Relaxed structures: Pm-3m ScPd3(100) on Fm-3m TaN(100)

5 cells of ScPd3(100) on 8 of TaN(100), with [02-1] along [001]; the film is strained by −1.0% and −1.0% in the plane and +1.3% along its normal. The learned potential PET-MAD placed the film on the substrate, for up to three pairs of terminations. DFT then relaxed up to 6 Å on each side of the interface, with the rest of the substrate held and the rest of the film rigid, and the same atoms of each slab alone.

The interface (48 N, 45 Pd, 15 Sc and 48 Ta atoms), relaxed in r2SCAN+rVV10:
156
Lattice="6.2063 6.2063 0 -6.2063 6.2063 0 0 0 38.4" pbc="T T F"
N -0.277 3.003 7.368
N 2.826 3.003 7.368
N -3.381 6.106 7.368
N -0.277 6.106 7.368
N 2.826 6.106 7.368
N 5.929 6.106 7.368
N -0.277 9.209 7.368
N 2.826 9.209 7.368
Ta 1.272 1.448 7.729
Ta -1.831 4.551 7.729
Ta 1.272 4.551 7.729
Ta 4.376 4.551 7.729
Ta -1.831 7.654 7.729
Ta 1.272 7.654 7.729
Ta 4.376 7.654 7.729
Ta 1.272 10.757 7.729
Ta -0.238 3.025 9.654
Ta 2.865 3.025 9.654
Ta -3.341 6.128 9.654
Ta -0.238 6.128 9.654
Ta 2.865 6.128 9.654
Ta 5.969 6.128 9.654
Ta -0.238 9.231 9.654
Ta 2.865 9.231 9.654
N 1.314 1.476 9.905
N -1.789 4.58 9.905
N 1.314 4.58 9.905
N 4.418 4.579 9.905
N -1.789 7.683 9.905
N 1.314 7.683 9.905
N 4.418 7.683 9.905
N 1.314 10.786 9.905
N -0.301 3.011 11.909
N 2.802 3.011 11.909
N -3.404 6.114 11.909
N -0.301 6.114 11.909
N 2.802 6.114 11.909
N 5.905 6.114 11.909
N -0.301 9.217 11.909
N 2.802 9.217 11.909
Ta 1.259 1.462 12.12
Ta -1.844 4.565 12.12
Ta 1.259 4.565 12.12
Ta 4.362 4.565 12.12
Ta -1.844 7.668 12.12
Ta 1.259 7.668 12.12
Ta 4.362 7.668 12.12
Ta 1.259 10.771 12.12
Ta -0.113 2.97 14.133
Ta -3.328 5.957 14.128
Ta 3.019 6.115 14.135
Ta -0.276 9.027 14.136
Ta 2.645 3.011 14.205
N -1.592 4.542 14.199
N 1.257 4.768 14.21
Ta 5.721 6.128 14.188
Ta -0.284 6.321 14.183
N -4.913 7.432 14.229
N 1.492 7.669 14.206
Ta 2.831 9.396 14.209
N -1.829 10.555 14.203
N 1.072 10.795 14.198
N -2.02 7.684 14.33
N 4.361 7.858 14.334
Ta 1.262 1.598 16.328
Ta 1.303 4.463 16.335
Ta -1.972 4.584 16.305
Ta 4.306 4.666 16.32
Ta 1.179 7.735 16.319
Ta 1.366 10.721 16.317
N -0.366 3.08 16.364
N -0.26 6.028 16.364
N 6.013 6.091 16.358
N -3.45 6.2 16.38
N 2.706 6.164 16.382
N -0.33 9.341 16.36
N 2.885 3.005 16.461
Ta 4.391 7.624 16.543
Ta -1.78 7.652 16.536
N 2.836 9.159 16.484
N -1.912 4.542 18.427
N 4.301 4.533 18.44
N 1.264 4.596 18.414
N 1.255 10.812 18.388
N 1.276 1.564 18.54
N 1.279 7.761 18.491
Ta -0.399 2.945 18.572
Ta -3.289 6.242 18.58
Ta 5.795 6.243 18.568
Ta -0.424 6.255 18.585
Ta 2.959 6.255 18.612
Ta -0.403 9.114 18.572
N -2.006 7.839 18.767
N 4.224 7.857 18.777
Ta 2.676 3.167 19.144
Ta 2.669 9.397 19.147
Pd 1.79 7.426 20.938
Pd -1.873 2.396 21.047
Pd 0.593 3.66 21
Pd -3.047 4.946 21.034
Pd -4.358 7.389 20.969
Pd 0.651 9.961 20.952
Pd 3.053 4.969 21.07
Pd -1.825 8.7 21.092
Pd 5.531 6.134 21.158
Pd -0.628 6.157 21.165
Pd 2.453 3.065 23.012
Pd -1.268 4.266 23.03
Pd -4.96 5.544 23.01
Pd 3.657 6.811 23.045
Pd 0.015 8.058 23.029
Sc 0.006 1.842 23.078
Sc 1.237 5.551 23.099
Sc -2.539 6.83 23.099
Sc 2.453 9.261 23.055
Sc -1.272 10.485 23.107
Pd 0.601 3.69 25.039
Pd -3.121 4.927 25.037
Pd 3.082 4.927 25.038
Pd -0.646 6.17 25.015
Pd 5.564 6.169 25.019
Pd -4.371 7.409 25.044
Pd -1.881 8.651 25.039
Pd 0.606 9.901 25.045
Pd -1.882 2.445 25.051
Pd 1.836 7.415 25.06
Sc -0.021 1.826 27.021
Pd 2.461 3.069 27.043
Pd -1.262 4.31 27.043
Sc 1.221 5.55 27.021
Pd -4.986 5.552 27.043
Sc -2.503 6.791 27.021
Pd 3.703 6.793 27.043
Pd -0.021 8.034 27.043
Sc 2.462 9.273 27.021
Sc -1.262 10.515 27.021
Pd -1.884 2.447 29.053
Pd 0.599 3.688 29.054
Pd -3.125 4.929 29.054
Pd 3.081 4.93 29.053
Pd -0.643 6.171 29.053
Pd 5.564 6.17 29.054
Pd -4.366 7.412 29.053
Pd 1.84 7.411 29.054
Pd -1.883 8.653 29.054
Pd 0.599 9.895 29.053
Sc -0.022 1.827 31.009
Pd 2.46 3.067 30.993
Pd -1.264 4.308 30.993
Pd -4.987 5.55 30.993
Sc 1.22 5.551 31.009
Sc -2.504 6.792 31.009
Pd 3.701 6.791 30.993
Pd -0.022 8.032 30.993
Sc 2.461 9.275 31.009
Sc -1.263 10.516 31.009

The strained slab of Pm-3m ScPd3(100) alone (45 Pd and 15 Sc atoms), relaxed in r2SCAN+rVV10:
60
Lattice="6.2063 6.2063 0 -6.2063 6.2063 0 0 0 23.04" pbc="T T F"
Pd -1.506 2.339 6.566
Pd 0.976 3.58 6.566
Pd -2.748 4.822 6.566
Pd 3.459 4.822 6.566
Pd -0.265 6.063 6.566
Pd 5.941 6.063 6.566
Pd -3.989 7.304 6.566
Pd 2.217 7.304 6.566
Pd -1.506 8.546 6.566
Pd 0.976 9.787 6.566
Sc 0.356 1.718 8.48
Pd 2.838 2.96 8.518
Pd -0.886 4.201 8.518
Pd -4.609 5.442 8.518
Sc 1.597 5.442 8.48
Sc -2.127 6.683 8.48
Pd 4.079 6.683 8.518
Pd 0.356 7.925 8.518
Sc 2.838 9.166 8.48
Sc -0.886 10.407 8.48
Pd -1.506 2.339 10.511
Pd 0.976 3.58 10.511
Pd -2.748 4.822 10.511
Pd 3.459 4.822 10.511
Pd -0.265 6.063 10.511
Pd 5.941 6.063 10.511
Pd -3.989 7.304 10.511
Pd 2.217 7.304 10.511
Pd -1.506 8.545 10.511
Pd 0.977 9.787 10.511
Sc 0.356 1.717 12.474
Pd 2.838 2.96 12.496
Pd -0.886 4.202 12.496
Pd -4.609 5.443 12.496
Sc 1.597 5.441 12.474
Sc -2.126 6.682 12.474
Pd 4.079 6.684 12.496
Pd 0.356 7.926 12.496
Sc 2.839 9.165 12.474
Sc -0.885 10.406 12.474
Pd -1.507 2.339 14.506
Pd 0.976 3.579 14.507
Pd -2.748 4.82 14.507
Pd 3.458 4.821 14.506
Pd -0.266 6.062 14.506
Pd 5.941 6.061 14.507
Pd -3.99 7.304 14.506
Pd 2.217 7.303 14.507
Pd -1.507 8.544 14.507
Pd 0.975 9.786 14.506
Pd 2.837 2.958 16.446
Pd -0.887 4.2 16.446
Pd -4.611 5.441 16.446
Pd 4.078 6.682 16.446
Pd 0.354 7.923 16.446
Sc 0.355 1.718 16.462
Sc 1.596 5.442 16.462
Sc -2.128 6.684 16.462
Sc 2.837 9.166 16.462
Sc -0.886 10.407 16.462

The interface (48 N, 45 Pd, 15 Sc and 48 Ta atoms), relaxed in r2SCAN+rVV10:
156
Lattice="6.2063 6.2063 0 -6.2063 6.2063 0 0 0 38.4" pbc="T T F"
N -0.277 3.003 7.36
N 2.826 3.003 7.36
N -3.381 6.106 7.36
N -0.277 6.106 7.36
N 2.826 6.106 7.36
N 5.929 6.106 7.36
N -0.277 9.209 7.36
N 2.826 9.209 7.36
Ta 1.272 1.448 7.721
Ta -1.831 4.551 7.721
Ta 1.272 4.551 7.721
Ta 4.376 4.551 7.721
Ta -1.831 7.654 7.721
Ta 1.272 7.654 7.721
Ta 4.376 7.654 7.721
Ta 1.272 10.757 7.721
Ta -0.238 3.025 9.646
Ta 2.865 3.025 9.646
Ta -3.341 6.128 9.646
Ta -0.238 6.128 9.646
Ta 2.865 6.128 9.646
Ta 5.969 6.128 9.646
Ta -0.238 9.231 9.646
Ta 2.865 9.231 9.646
N 1.314 1.476 9.898
N -1.789 4.58 9.898
N 1.314 4.58 9.898
N 4.418 4.579 9.898
N -1.789 7.683 9.898
N 1.314 7.683 9.898
N 4.418 7.683 9.898
N 1.314 10.786 9.898
N -0.301 3.011 11.901
N 2.802 3.011 11.901
N -3.404 6.114 11.901
N -0.301 6.114 11.901
N 2.802 6.114 11.901
N 5.905 6.114 11.901
N -0.301 9.217 11.901
N 2.802 9.217 11.901
Ta 1.259 1.462 12.112
Ta -1.844 4.565 12.112
Ta 1.259 4.565 12.112
Ta 4.362 4.565 12.112
Ta -1.844 7.668 12.112
Ta 1.259 7.668 12.112
Ta 4.362 7.668 12.112
Ta 1.259 10.771 12.112
Ta -0.265 2.872 14.132
Ta -3.246 6.036 14.096
Ta -0.243 6.22 14.127
Ta 6.03 6.295 14.149
Ta -0.173 9.075 14.136
Ta 2.901 9.369 14.09
Ta 2.92 3.199 14.168
Ta 2.898 5.937 14.158
N 1.503 7.624 14.184
N -4.68 7.722 14.188
N -1.542 10.788 14.216
N 1.166 4.546 14.309
N 4.272 7.637 14.313
N 1.254 10.808 14.322
N -1.666 4.565 14.404
N -1.873 7.72 14.355
Ta 1.168 1.464 16.298
Ta 4.296 4.57 16.314
N 5.975 6.011 16.341
N -3.395 6.109 16.331
N 2.843 6.224 16.345
Ta 1.245 7.745 16.306
N 2.91 9.204 16.325
N 2.785 2.969 16.373
N -0.25 3.082 16.363
N -0.243 6.134 16.369
N -0.348 9.211 16.351
Ta 1.339 4.573 16.535
Ta 4.439 7.668 16.524
Ta -1.804 4.571 16.63
Ta -1.833 7.64 16.594
Ta 1.32 10.725 16.57
N 1.301 1.447 18.362
N 1.325 7.659 18.366
N 4.438 4.537 18.537
Ta -0.282 2.988 18.585
Ta 2.673 5.878 18.569
Ta -3.267 6.136 18.583
Ta -0.221 6.077 18.587
Ta 5.743 6.33 18.554
Ta -3.117 8.986 18.607
Ta 2.844 9.281 18.578
Ta 0.014 9.437 18.587
N 1.339 4.265 18.748
N 4.124 7.643 18.727
N -1.47 7.708 18.814
N 1.289 11.085 18.785
N -1.78 4.564 18.94
Pd 4.415 4.577 20.786
Pd -0.371 1.984 21.088
Sc 1.786 3.534 21.132
Sc -1.78 4.561 21.121
Sc -5.349 5.608 21.107
Pd 0.808 5.979 21.083
Pd -3.197 7.157 21.09
Sc 3.389 7.208 21.112
Sc -0.742 8.138 21.113
Pd 1.844 9.363 21.09
Pd -3.64 5.171 23.048
Pd 2.618 5.231 23.014
Pd -1.181 6.426 23.048
Pd 5.083 6.376 23.008
Pd -2.44 8.968 23.015
Pd 0.026 10.119 23.006
Pd 1.32 1.466 23.125
Pd -2.384 2.71 23.053
Pd 0.073 3.968 23.057
Pd 1.321 7.672 23.122
Pd -0.554 2.078 25.047
Pd 0.707 5.799 25.047
Pd -3.009 7.058 25.046
Pd 1.933 9.548 25.046
Sc 1.94 3.334 25.092
Sc -1.784 4.569 25.11
Pd 4.425 4.57 25.052
Sc -5.504 5.803 25.09
Sc 3.189 7.055 25.091
Sc -0.547 8.292 25.089
Pd 1.321 1.466 27.041
Pd -2.403 2.707 27.041
Pd 0.079 3.949 27.041
Pd -3.644 5.19 27.041
Pd 2.562 5.19 27.041
Pd -1.162 6.431 27.041
Pd 5.044 6.432 27.041
Pd 1.32 7.673 27.041
Pd -2.403 8.914 27.041
Pd 0.08 10.155 27.041
Pd -0.541 2.089 29.023
Pd 4.424 4.571 29.023
Pd 0.7 5.813 29.023
Pd -3.024 7.054 29.023
Pd 1.941 9.537 29.023
Sc 1.942 3.329 29.094
Sc -1.782 4.57 29.094
Sc -5.505 5.811 29.094
Sc 3.183 7.053 29.094
Sc -0.54 8.294 29.094
Pd 1.32 1.467 30.98
Pd -2.404 2.708 30.98
Pd 0.079 3.951 30.98
Pd -3.645 5.192 30.98
Pd 2.561 5.191 30.98
Pd -1.162 6.432 30.98
Pd 5.044 6.433 30.98
Pd 1.32 7.674 30.98
Pd -2.404 8.916 30.98
Pd 0.079 10.156 30.98

The strained slab of Pm-3m ScPd3(100) alone (45 Pd and 15 Sc atoms), relaxed in r2SCAN+rVV10:
60
Lattice="6.2063 6.2063 0 -6.2063 6.2063 0 0 0 23.04" pbc="T T F"
Pd -0.583 2.063 6.561
Pd 4.382 4.545 6.561
Pd 0.658 5.787 6.561
Pd -3.066 7.028 6.561
Pd 1.899 9.511 6.561
Sc 1.899 3.304 6.658
Sc -1.824 4.545 6.658
Sc -5.548 5.787 6.658
Sc 3.14 7.028 6.658
Sc -0.583 8.269 6.658
Pd 1.279 1.442 8.518
Pd -2.445 2.683 8.518
Pd 0.038 3.925 8.518
Pd -3.686 5.166 8.518
Pd 2.52 5.166 8.518
Pd -1.204 6.407 8.518
Pd 5.003 6.407 8.518
Pd 1.279 7.648 8.518
Pd -2.445 8.89 8.518
Pd 0.037 10.131 8.518
Pd -0.583 2.063 10.53
Pd 4.382 4.545 10.53
Pd 0.658 5.787 10.53
Pd -3.066 7.028 10.53
Pd 1.899 9.51 10.53
Sc 1.899 3.304 10.579
Sc -1.824 4.545 10.579
Sc -5.548 5.787 10.579
Sc 3.141 7.028 10.579
Sc -0.583 8.269 10.579
Pd 1.279 1.442 12.522
Pd -2.445 2.683 12.522
Pd 0.037 3.925 12.522
Pd -3.687 5.166 12.522
Pd 2.52 5.166 12.522
Pd -1.204 6.407 12.522
Pd 5.002 6.407 12.522
Pd 1.278 7.649 12.522
Pd -2.445 8.89 12.522
Pd 0.038 10.131 12.522
Pd -0.583 2.065 14.505
Pd 4.382 4.547 14.505
Pd 0.658 5.788 14.505
Pd -3.066 7.03 14.505
Pd 1.899 9.512 14.505
Sc 1.9 3.304 14.575
Sc -1.824 4.546 14.575
Sc -5.548 5.787 14.575
Sc 3.141 7.028 14.575
Sc -0.582 8.269 14.575
Pd 1.278 1.443 16.461
Pd -2.446 2.684 16.461
Pd 0.037 3.926 16.462
Pd -3.687 5.167 16.462
Pd 2.519 5.167 16.461
Pd -1.205 6.408 16.461
Pd 5.002 6.409 16.462
Pd 1.278 7.65 16.462
Pd -2.446 8.891 16.462
Pd 0.037 10.132 16.461
